Relaxed structures from a DFT study of MeCHO adsorbed on amorphous SiO2 with 4.1 F per nm²

They can include metastable forms and reference structures, such as a clean host or a free molecule. Learned potentials proposed many of the starting structures, and made any amorphous part.

A slab (C2F6H10O55Si29), relaxed in r2SCAN+rVV10 with the first 34 atoms held:
102
Lattice="12.0481 0 0 -0.1842 12.0409 0 0 0 31" pbc="T T F"
H 6.495 8.504 5
H 1.397 2.37 5.221
H 5.891 4.253 5.189
H 11.44 11.547 5.236
O 0.269 11.591 5.618
O 0.771 2.226 5.933
O 8.161 3.645 6.092
H 10.633 4.226 6.212
Si 6.606 3.958 6.436
Si 6.571 8.685 6.449
Si 0.771 0.764 6.654
O 7.192 10.182 6.744
H 2.94 4.14 6.884
Si 9.444 3.98 7.027
O 5.941 2.668 7.147
O 7.549 7.546 7.092
O 5.076 8.57 7.086
O 2.237 0.405 7.21
O 6.488 5.182 7.481
O 9.145 0.083 7.704
O 11.695 0.874 7.784
O 9.067 5.368 7.81
O 3.884 10.753 7.875
O 9.703 2.679 7.951
Si 7.654 6.183 7.968
Si 7.948 10.878 8
Si 3.326 0.06 8.346
Si 10.2 1.178 8.301
Si 4.285 9.267 8.312
O 8.806 9.659 8.647
O 2.967 8.441 8.835
O 6.863 11.426 9.101
O 5.329 9.28 9.562
O 2.308 11.819 9.685
Si 3.02 4.29 8.329
O 2.997 5.885 8.479
O 4.475 1.163 8.635
Si 5.366 2.513 8.672
O 4.395 3.758 8.985
O 1.81 3.572 9.139
O 7.296 6.451 9.519
Si 2.841 7.026 9.578
O 6.597 2.658 9.738
O 10.341 1.095 9.902
Si 9.175 9.467 10.22
O 1.396 6.806 10.289
O 11.695 3.328 10.508
O 10.666 9.966 10.499
Si 1.261 3.31 10.639
O 4.118 7.039 10.594
O 8.988 7.954 10.741
Si 7.098 11.491 10.708
O 9.049 3.185 10.756
Si 10.457 2.375 10.898
Si 4.963 8.404 10.924
Si 7.616 2.448 10.97
Si 7.648 7.073 10.958
Si 1.975 0.28 11.126
O 7.935 0.87 11.07
O 8.158 10.357 11.097
O 1.823 1.903 11.217
O 0.297 11.77 11.297
O 6.393 7.943 11.528
O 4.497 2.097 11.567
O 1.691 4.568 11.617
Si 1.163 6.111 11.739
O 5.85 11.32 11.728
H 4.685 4.083 11.811
Si 11.418 10.569 11.79
O 3.991 9.264 11.883
O 7.971 5.913 12.031
C 4.421 3.096 12.249
O 11.694 6.104 12.34
O 0.25 9.329 12.339
O 2.675 11.591 12.274
O 10.757 1.828 12.379
O 7.162 2.825 12.493
O 1.923 7.148 12.747
O 10.384 11.235 12.868
Si 3.336 10.283 12.965
Si 10.321 0.699 13.438
Si 1.142 8.456 13.37
Si 5.893 11.373 13.364
Si 8.543 5.653 13.503
F 9.223 4.23 13.56
C 3.978 3.121 13.667
H 3.098 3.765 13.746
Si 7.438 1.9 13.813
O 6.246 0.824 13.926
O 8.804 1.042 13.857
Si 11.289 6.484 13.883
O 9.692 6.703 13.933
O 2.281 9.465 13.899
F 7.086 10.477 13.864
O 4.516 10.787 13.937
H 3.756 2.123 14.036
H 4.753 3.593 14.28
O 0.057 7.794 14.392
F 7.369 5.705 14.533
F 11.225 0.852 14.713
F 11.684 5.28 14.815
F 7.344 2.844 15.06

A slab (C2F6H10O55Si29), relaxed in r2SCAN+rVV10 with the first 34 atoms held:
102
Lattice="12.0481 0 0 -0.1842 12.0409 0 0 0 31" pbc="T T F"
H 6.495 8.504 5
H 1.397 2.37 5.221
H 5.891 4.253 5.189
H 11.44 11.547 5.236
O 0.269 11.591 5.618
O 0.771 2.226 5.933
O 8.161 3.645 6.092
H 10.633 4.226 6.212
Si 6.606 3.958 6.436
Si 6.571 8.685 6.449
Si 0.771 0.764 6.654
O 7.192 10.182 6.744
H 2.94 4.14 6.884
Si 9.444 3.98 7.027
O 5.941 2.668 7.147
O 7.549 7.546 7.092
O 5.076 8.57 7.086
O 2.237 0.405 7.21
O 6.488 5.182 7.481
O 9.145 0.083 7.704
O 11.695 0.874 7.784
O 9.067 5.368 7.81
O 3.884 10.753 7.875
O 9.703 2.679 7.951
Si 7.654 6.183 7.968
Si 7.948 10.878 8
Si 3.326 0.06 8.346
Si 10.2 1.178 8.301
Si 4.285 9.267 8.312
O 8.806 9.659 8.647
O 2.967 8.441 8.835
O 6.863 11.426 9.101
O 5.329 9.28 9.562
O 2.308 11.819 9.685
Si 3.02 4.291 8.329
O 2.996 5.886 8.479
O 4.474 1.164 8.637
Si 5.366 2.514 8.672
O 4.397 3.761 8.982
O 1.812 3.571 9.14
O 7.296 6.451 9.519
Si 2.841 7.026 9.578
O 6.595 2.654 9.74
O 10.343 1.096 9.902
Si 9.175 9.467 10.221
O 1.396 6.806 10.289
O 11.698 3.329 10.509
O 10.664 9.968 10.5
Si 1.264 3.31 10.641
O 4.117 7.038 10.594
O 8.989 7.954 10.74
Si 7.098 11.492 10.708
O 9.051 3.186 10.754
Si 10.458 2.375 10.898
Si 4.964 8.403 10.923
Si 7.618 2.448 10.97
Si 7.649 7.073 10.957
Si 1.976 0.28 11.126
O 7.939 0.87 11.069
O 8.155 10.354 11.097
O 1.824 1.902 11.216
O 0.299 11.768 11.301
O 6.393 7.942 11.527
O 4.482 2.16 11.59
O 1.693 4.568 11.617
Si 1.164 6.111 11.739
O 5.848 11.328 11.727
H 4.702 4.152 11.765
Si 11.417 10.569 11.791
O 3.993 9.265 11.884
O 7.973 5.913 12.031
C 4.442 3.181 12.242
O 11.695 6.103 12.341
O 0.247 9.327 12.339
O 2.681 11.593 12.272
O 10.755 1.828 12.379
O 7.166 2.825 12.493
O 1.924 7.149 12.747
O 10.383 11.235 12.869
Si 3.338 10.284 12.964
Si 10.32 0.699 13.438
Si 1.142 8.456 13.37
Si 5.892 11.378 13.364
Si 8.545 5.653 13.502
F 9.225 4.231 13.56
C 4.049 3.257 13.673
Si 7.438 1.901 13.814
H 3.176 3.91 13.763
O 6.244 0.828 13.928
O 8.802 1.041 13.858
Si 11.29 6.484 13.885
O 9.693 6.704 13.933
O 2.28 9.468 13.897
F 7.087 10.482 13.86
O 4.518 10.786 13.937
H 3.832 2.272 14.081
H 4.848 3.742 14.243
O 0.059 7.794 14.393
F 7.37 5.705 14.532
F 11.224 0.853 14.714
F 11.684 5.28 14.817
F 7.347 2.847 15.06

A slab (C2F6H10O55Si29), relaxed in r2SCAN+rVV10 with the first 34 atoms held:
102
Lattice="12.0481 0 0 -0.1842 12.0409 0 0 0 31" pbc="T T F"
H 6.495 8.504 5
H 1.397 2.37 5.221
H 5.891 4.253 5.189
H 11.44 11.547 5.236
O 0.269 11.591 5.618
O 0.771 2.226 5.933
O 8.161 3.645 6.092
H 10.633 4.226 6.212
Si 6.606 3.958 6.436
Si 6.571 8.685 6.449
Si 0.771 0.764 6.654
O 7.192 10.182 6.744
H 2.94 4.14 6.884
Si 9.444 3.98 7.027
O 5.941 2.668 7.147
O 7.549 7.546 7.092
O 5.076 8.57 7.086
O 2.237 0.405 7.21
O 6.488 5.182 7.481
O 9.145 0.083 7.704
O 11.695 0.874 7.784
O 9.067 5.368 7.81
O 3.884 10.753 7.875
O 9.703 2.679 7.951
Si 7.654 6.183 7.968
Si 7.948 10.878 8
Si 3.326 0.06 8.346
Si 10.2 1.178 8.301
Si 4.285 9.267 8.312
O 8.806 9.659 8.647
O 2.967 8.441 8.835
O 6.863 11.426 9.101
O 5.329 9.28 9.562
O 2.308 11.819 9.685
Si 3.017 4.293 8.329
O 2.999 5.889 8.479
O 4.471 1.165 8.65
Si 5.363 2.515 8.67
O 4.39 3.756 8.981
O 1.802 3.582 9.137
O 7.297 6.452 9.52
Si 2.842 7.026 9.58
O 6.573 2.634 9.757
O 10.342 1.095 9.901
Si 9.174 9.467 10.22
O 1.397 6.807 10.293
O 11.692 3.327 10.512
O 10.664 9.971 10.498
Si 1.26 3.316 10.639
O 4.117 7.042 10.597
O 9.04 3.185 10.744
O 8.989 7.954 10.741
Si 7.099 11.493 10.709
Si 10.449 2.377 10.895
Si 4.963 8.406 10.924
Si 7.608 2.445 10.98
Si 7.649 7.074 10.958
Si 1.976 0.284 11.123
O 7.944 0.868 11.072
O 8.153 10.352 11.097
O 1.827 1.905 11.205
O 0.302 11.77 11.305
O 6.392 7.943 11.528
O 1.683 4.568 11.622
Si 1.163 6.113 11.742
O 5.851 11.334 11.732
O 4.476 2.282 11.793
Si 11.42 10.568 11.789
O 3.994 9.273 11.881
O 7.971 5.917 12.035
O 11.694 6.113 12.345
O 0.253 9.325 12.329
O 2.69 11.61 12.273
O 10.741 1.828 12.377
H 4.987 4.743 12.4
O 7.188 2.816 12.509
C 4.157 2.814 12.832
O 1.927 7.149 12.751
O 10.388 11.231 12.869
Si 3.341 10.293 12.962
C 4.517 4.205 13.222
Si 10.326 0.695 13.44
Si 1.145 8.46 13.367
Si 5.897 11.377 13.37
Si 8.548 5.661 13.505
H 3.557 2.251 13.578
F 9.234 4.242 13.565
H 3.624 4.73 13.57
Si 7.453 1.894 13.826
O 6.252 0.825 13.942
O 8.812 1.026 13.879
Si 11.29 6.496 13.887
O 9.693 6.718 13.933
O 2.28 9.477 13.892
F 7.089 10.475 13.861
O 4.519 10.79 13.938
H 5.199 4.168 14.079
O 0.061 7.806 14.394
F 7.378 5.712 14.541
F 11.247 0.853 14.703
F 11.681 5.295 14.823
F 7.359 2.84 15.073

A slab (C2F6H10O55Si29), relaxed in r2SCAN+rVV10 with the first 34 atoms held:
102
Lattice="12.0481 0 0 -0.1842 12.0409 0 0 0 31" pbc="T T F"
H 6.495 8.504 5
H 1.397 2.37 5.221
H 5.891 4.253 5.189
H 11.44 11.547 5.236
O 0.269 11.591 5.618
O 0.771 2.226 5.933
O 8.161 3.645 6.092
H 10.633 4.226 6.212
Si 6.606 3.958 6.436
Si 6.571 8.685 6.449
Si 0.771 0.764 6.654
O 7.192 10.182 6.744
H 2.94 4.14 6.884
Si 9.444 3.98 7.027
O 5.941 2.668 7.147
O 7.549 7.546 7.092
O 5.076 8.57 7.086
O 2.237 0.405 7.21
O 6.488 5.182 7.481
O 9.145 0.083 7.704
O 11.695 0.874 7.784
O 9.067 5.368 7.81
O 3.884 10.753 7.875
O 9.703 2.679 7.951
Si 7.654 6.183 7.968
Si 7.948 10.878 8
Si 3.326 0.06 8.346
Si 10.2 1.178 8.301
Si 4.285 9.267 8.312
O 8.806 9.659 8.647
O 2.967 8.441 8.835
O 6.863 11.426 9.101
O 5.329 9.28 9.562
O 2.308 11.819 9.685
Si 3.015 4.302 8.329
O 3.024 5.895 8.472
O 4.47 1.163 8.659
Si 5.358 2.514 8.659
O 4.379 3.744 8.992
O 1.799 3.603 9.144
O 7.317 6.451 9.522
Si 2.855 7.028 9.58
O 6.534 2.623 9.782
O 10.344 1.101 9.903
Si 9.188 9.48 10.219
O 1.401 6.795 10.272
O 11.729 3.287 10.543
O 10.667 10.028 10.485
O 4.126 7.041 10.599
Si 1.298 3.319 10.659
O 9.02 7.963 10.735
Si 7.106 11.491 10.708
O 9.041 3.187 10.756
Si 10.455 2.373 10.908
Si 4.963 8.411 10.939
Si 7.61 2.443 10.974
Si 7.663 7.1 10.952
Si 2 0.295 11.133
O 7.956 0.87 11.056
O 8.16 10.355 11.099
O 1.959 1.931 11.205
O 0.31 11.828 11.337
O 6.425 7.995 11.493
O 1.697 4.582 11.633
Si 1.161 6.123 11.73
O 5.856 11.352 11.732
O 3.952 9.324 11.805
Si 11.411 10.618 11.79
O 7.962 5.946 12.042
O 11.69 6.114 12.328
O 0.229 9.362 12.324
O 2.724 11.637 12.278
O 10.722 1.842 12.4
O 7.091 2.81 12.471
H 4.622 5.155 12.599
O 1.906 7.179 12.726
O 10.363 11.263 12.866
Si 3.347 10.287 12.952
Si 1.129 8.488 13.349
Si 5.896 11.369 13.374
Si 10.271 0.716 13.453
Si 8.538 5.679 13.508
F 9.185 4.24 13.557
C 4.445 5.08 13.671
Si 7.375 1.913 13.808
O 4.771 7.451 13.768
O 6.191 0.83 13.932
O 8.748 1.064 13.852
H 3.445 4.674 13.856
Si 11.295 6.501 13.873
O 9.699 6.713 13.935
O 2.261 9.502 13.874
F 7.121 10.515 13.862
O 4.535 10.749 13.931
H 5.149 4.384 14.134
C 4.564 6.407 14.338
O 0.052 7.82 14.375
F 7.386 5.743 14.565
F 11.149 0.863 14.746
F 11.703 5.302 14.806
F 7.279 2.876 15.04
H 4.443 6.395 15.443

A slab (C2F6H10O55Si29), relaxed in r2SCAN+rVV10 with the first 34 atoms held:
102
Lattice="12.0481 0 0 -0.1842 12.0409 0 0 0 31" pbc="T T F"
H 6.495 8.504 5
H 1.397 2.37 5.221
H 5.891 4.253 5.189
H 11.44 11.547 5.236
O 0.269 11.591 5.618
O 0.771 2.226 5.933
O 8.161 3.645 6.092
H 10.633 4.226 6.212
Si 6.606 3.958 6.436
Si 6.571 8.685 6.449
Si 0.771 0.764 6.654
O 7.192 10.182 6.744
H 2.94 4.14 6.884
Si 9.444 3.98 7.027
O 5.941 2.668 7.147
O 7.549 7.546 7.092
O 5.076 8.57 7.086
O 2.237 0.405 7.21
O 6.488 5.182 7.481
O 9.145 0.083 7.704
O 11.695 0.874 7.784
O 9.067 5.368 7.81
O 3.884 10.753 7.875
O 9.703 2.679 7.951
Si 7.654 6.183 7.968
Si 7.948 10.878 8
Si 3.326 0.06 8.346
Si 10.2 1.178 8.301
Si 4.285 9.267 8.312
O 8.806 9.659 8.647
O 2.967 8.441 8.835
O 6.863 11.426 9.101
O 5.329 9.28 9.562
O 2.308 11.819 9.685
Si 2.96 4.28 8.339
O 2.981 5.877 8.473
Si 5.331 2.523 8.636
O 4.471 1.157 8.657
O 4.329 3.725 8.993
O 1.744 3.566 9.159
O 7.338 6.46 9.527
Si 2.875 7.018 9.583
O 6.565 2.667 9.665
O 10.278 1.075 9.911
Si 9.272 9.523 10.205
O 1.47 6.756 10.348
O 10.825 9.873 10.411
O 4.18 7.03 10.559
Si 1.277 3.24 10.686
O 11.709 3.156 10.666
O 9.01 8.03 10.745
Si 7.164 11.552 10.705
O 9.018 3.217 10.768
Si 7.539 2.56 10.935
Si 7.69 7.126 10.947
Si 5 8.4 10.913
Si 10.368 2.307 10.971
O 7.824 0.984 11.149
O 8.355 10.538 11.063
Si 2.009 0.238 11.151
O 1.96 1.865 11.229
O 0.334 11.73 11.401
O 6.441 7.999 11.514
O 1.711 4.483 11.655
Si 11.676 10.312 11.714
O 5.921 11.269 11.71
Si 1.252 6.033 11.785
O 4.032 9.243 11.878
O 0.762 9.166 11.961
O 8.018 6.015 12.07
O 6.838 3.127 12.277
O 11.769 6.111 12.35
O 2.783 11.592 12.268
O 10.447 1.755 12.475
O 2.088 6.979 12.824
Si 3.443 10.28 12.966
O 10.678 10.417 12.969
Si 1.373 8.387 13.254
Si 5.913 11.542 13.326
Si 8.413 6.104 13.621
O 5.988 1.06 13.678
Si 6.888 2.398 13.727
Si 11.323 6.636 13.833
O 9.752 6.967 13.854
O 2.423 9.423 13.904
O 4.625 10.795 13.925
H 0.515 0.239 14.033
Si 9.885 1.485 13.961
F 7.2 10.909 13.957
O 8.377 1.993 14.147
F 8.685 4.645 14.133
O 0.138 7.957 14.226
C 10.68 10.971 14.275
O 9.697 11.967 14.337
F 7.255 6.731 14.462
C -0.026 11.507 14.718
F 6.253 3.37 14.776
H 0.715 10.715 14.782
F 10.804 2.303 14.945
F 11.622 5.503 14.88
H 10.339 10.17 14.934
H -0.133 11.951 15.707

A slab (C2F6H10O55Si29), relaxed in r2SCAN+rVV10 with the first 34 atoms held:
102
Lattice="12.0481 0 0 -0.1842 12.0409 0 0 0 31" pbc="T T F"
H 6.495 8.504 5
H 1.397 2.37 5.221
H 5.891 4.253 5.189
H 11.44 11.547 5.236
O 0.269 11.591 5.618
O 0.771 2.226 5.933
O 8.161 3.645 6.092
H 10.633 4.226 6.212
Si 6.606 3.958 6.436
Si 6.571 8.685 6.449
Si 0.771 0.764 6.654
O 7.192 10.182 6.744
H 2.94 4.14 6.884
Si 9.444 3.98 7.027
O 5.941 2.668 7.147
O 7.549 7.546 7.092
O 5.076 8.57 7.086
O 2.237 0.405 7.21
O 6.488 5.182 7.481
O 9.145 0.083 7.704
O 11.695 0.874 7.784
O 9.067 5.368 7.81
O 3.884 10.753 7.875
O 9.703 2.679 7.951
Si 7.654 6.183 7.968
Si 7.948 10.878 8
Si 3.326 0.06 8.346
Si 10.2 1.178 8.301
Si 4.285 9.267 8.312
O 8.806 9.659 8.647
O 2.967 8.441 8.835
O 6.863 11.426 9.101
O 5.329 9.28 9.562
O 2.308 11.819 9.685
Si 2.984 4.288 8.33
O 3.012 5.884 8.46
Si 5.335 2.52 8.637
O 4.466 1.16 8.655
O 4.35 3.735 8.991
O 1.773 3.558 9.132
O 7.34 6.447 9.533
Si 2.888 7.016 9.577
O 6.553 2.647 9.685
O 10.296 1.111 9.915
Si 9.292 9.503 10.192
O 1.485 6.73 10.334
O 10.857 9.813 10.371
O 11.694 3.255 10.549
Si 1.264 3.248 10.645
O 4.184 7.038 10.564
O 9.01 8.017 10.739
Si 7.2 11.543 10.704
O 8.992 3.246 10.754
Si 10.381 2.391 10.921
Si 7.535 2.543 10.948
Si 4.999 8.411 10.917
Si 7.685 7.123 10.95
O 8.409 10.546 11.05
Si 1.978 0.221 11.149
O 7.866 0.974 11.136
O 1.866 1.844 11.204
O 6.443 8.013 11.507
O 0.329 11.656 11.45
O 1.742 4.458 11.634
Si 11.688 10.216 11.697
O 5.984 11.233 11.731
Si 1.292 6.01 11.774
O 0.779 9.078 11.935
O 4.037 9.261 11.884
O 8.003 6.043 12.111
O 6.836 3.051 12.316
O 11.811 6.072 12.342
O 2.787 11.616 12.26
O 10.564 1.933 12.446
O 2.147 6.953 12.804
O 10.683 10.227 12.963
Si 3.441 10.306 12.965
Si 1.414 8.349 13.248
Si 6.007 11.411 13.359
Si 8.361 6.28 13.661
O 6.31 0.903 13.789
Si 7.003 2.354 13.775
Si 11.361 6.581 13.825
O 9.804 6.96 13.841
Si 9.979 1.519 13.884
O 2.402 9.452 13.889
O 4.623 10.822 13.923
F 7.181 10.561 13.957
O 9.62 11.969 13.994
C 10.639 11.004 14.145
O 8.553 2.197 14.163
O 0.216 7.866 14.239
H 11.608 11.506 14.281
F 8.365 4.891 14.384
F 7.299 7.199 14.353
F 6.252 3.233 14.826
F 11.607 5.421 14.857
F 11.01 2.034 14.955
H 9.345 9.634 15.125
C 10.289 10.141 15.327
H 11.067 9.408 15.517
H 10.17 10.777 16.204
